Relaxed crystal structures

Sr (P63/mmc), relaxed in r2SCAN:
{"group": "P6_3/mmc", "cell": {"a": 4.302, "c": 7.125}, "sites": [["Sr", "2c", "1/3", "2/3", 0.25]]}

Sr2HgSn (Fm-3m), relaxed in r2SCAN:
{"group": "Fm-3m", "cell": {"a": 8.056}, "sites": [["Sr", "8c", 0.25, 0.25, 0.25], ["Sn", "4a", 0, 0, 0], ["Hg", "4b", 0.5, 0.5, 0.5]]}

KNaSrSn (F-43m), relaxed in r2SCAN:
{"group": "F-43m", "cell": {"a": 8.099}, "sites": [["Sr", "4c", 0.25, 0.25, 0.25], ["Na", "4d", 0.75, 0.75, 0.75], ["K", "4b", 0.5, 0.5, 0.5], ["Sn", "4a", 0, 0, 0]]}

KNaSr3Sn2 (R3m), relaxed in r2SCAN:
{"group": "R3m", "cell": {"a": 5.643, "c": 28.61}, "sites": [["Sn", "3a", 0, 0, 0], ["Sn", "3a", 0, 0, 0.503], ["Sr", "3a", 0, 0, 0.1228], ["Sr", "3a", 0, 0, 0.382], ["Sr", "3a", 0, 0, 0.6282], ["K", "3a", 0, 0, 0.2441], ["Na", "3a", 0, 0, 0.8577]]}

Na2SrSn (F-43m), relaxed in r2SCAN:
{"group": "F-43m", "cell": {"a": 7.906}, "sites": [["Sr", "4c", 0.25, 0.25, 0.25], ["Na", "4d", 0.75, 0.75, 0.75], ["Na", "4b", 0.5, 0.5, 0.5], ["Sn", "4a", 0, 0, 0]]}

Sr5CaSn3 (Imm2), relaxed in r2SCAN:
{"group": "Imm2", "cell": {"a": 5.612, "b": 16.829, "c": 7.935}, "sites": [["Sn", "2a", 0, 0, 0.988], ["Sn", "4d", 0, 0.3362, -0.0007], ["Ca", "2b", 0, 0.5, 0.2404], ["Sr", "2b", 0, 0.5, 0.7394], ["Sr", "4d", 0, 0.167, 0.2473], ["Sr", "4d", 0, 0.1653, 0.7477]]}
